Relaxed crystal structures

BeTe (F-43m), relaxed in r2SCAN+rVV10:
{"group": "F-43m", "cell": {"a": 5.637}, "sites": [["Be", "4a", 0, 0, 0], ["Te", "4c", 0.25, 0.25, 0.25]]}

BeTe (P63mc), relaxed in r2SCAN+rVV10:
{"group": "P6_3mc", "cell": {"a": 3.971, "c": 6.56}, "sites": [["Be", "2b", "1/3", "2/3", 0], ["Te", "2b", "1/3", "2/3", 0.3734]]}

Be2TeSe (I-42d), relaxed in r2SCAN+rVV10:
{"group": "I-42d", "cell": {"a": 5.396, "c": 10.777}, "sites": [["Be", "8d", 0.2781, 0.25, 0.125], ["Te", "4a", 0, 0, 0], ["Se", "4b", 0, 0, 0.5]]}

Be4TeSe3 (P-43m), relaxed in r2SCAN+rVV10:
{"group": "P-43m", "cell": {"a": 5.277}, "sites": [["Be", "4e", 0.2599, 0.2599, 0.2599], ["Te", "1a", 0, 0, 0], ["Se", "3c", 0, 0.5, 0.5]]}

MgBeTe2 (I-42d), relaxed in r2SCAN+rVV10:
{"group": "I-42d", "cell": {"a": 6.131, "c": 11.678}, "sites": [["Be", "4a", 0, 0, 0], ["Mg", "4b", 0, 0, 0.5], ["Te", "8d", 0.2059, 0.25, 0.125]]}

BeTe (P63mc), relaxed in r2SCAN+rVV10:
{"group": "P6_3mc", "cell": {"a": 3.979, "c": 13.064}, "sites": [["Be", "2a", 0, 0, 0], ["Be", "2b", "1/3", "2/3", 0.2492], ["Te", "2a", 0, 0, 0.1865], ["Te", "2b", "1/3", "2/3", 0.4371]]}

Be4TeS3 (I-42m), relaxed in r2SCAN+rVV10:
{"group": "I-42m", "cell": {"a": 5.061, "c": 10.088}, "sites": [["Be", "8i", 0.2719, 0.2719, 0.1333], ["Te", "2a", 0, 0, 0], ["S", "2b", 0, 0, 0.5], ["S", "4d", 0, 0.5, 0.25]]}

Be2TeSe (P-4m2), relaxed in r2SCAN+rVV10:
{"group": "P-4m2", "cell": {"a": 3.822, "c": 5.39}, "sites": [["Be", "2g", 0, 0.5, 0.2707], ["Te", "1a", 0, 0, 0], ["Se", "1c", 0.5, 0.5, 0.5]]}

BeTe (P63/mmc), relaxed in r2SCAN+rVV10:
{"group": "P6_3/mmc", "cell": {"a": 3.847, "c": 5.995}, "sites": [["Be", "2a", 0, 0, 0], ["Te", "2c", "1/3", "2/3", 0.25]]}

BeTe (P63mc), relaxed in r2SCAN+rVV10:
{"group": "P6_3mc", "cell": {"a": 3.982, "c": 19.571}, "sites": [["Be", "2a", 0, 0, 0], ["Be", "2b", "1/3", "2/3", 0.1674], ["Be", "2b", "1/3", "2/3", 0.8335], ["Te", "2a", 0, 0, 0.1254], ["Te", "2b", "1/3", "2/3", 0.2919], ["Te", "2b", "1/3", "2/3", 0.9581]]}
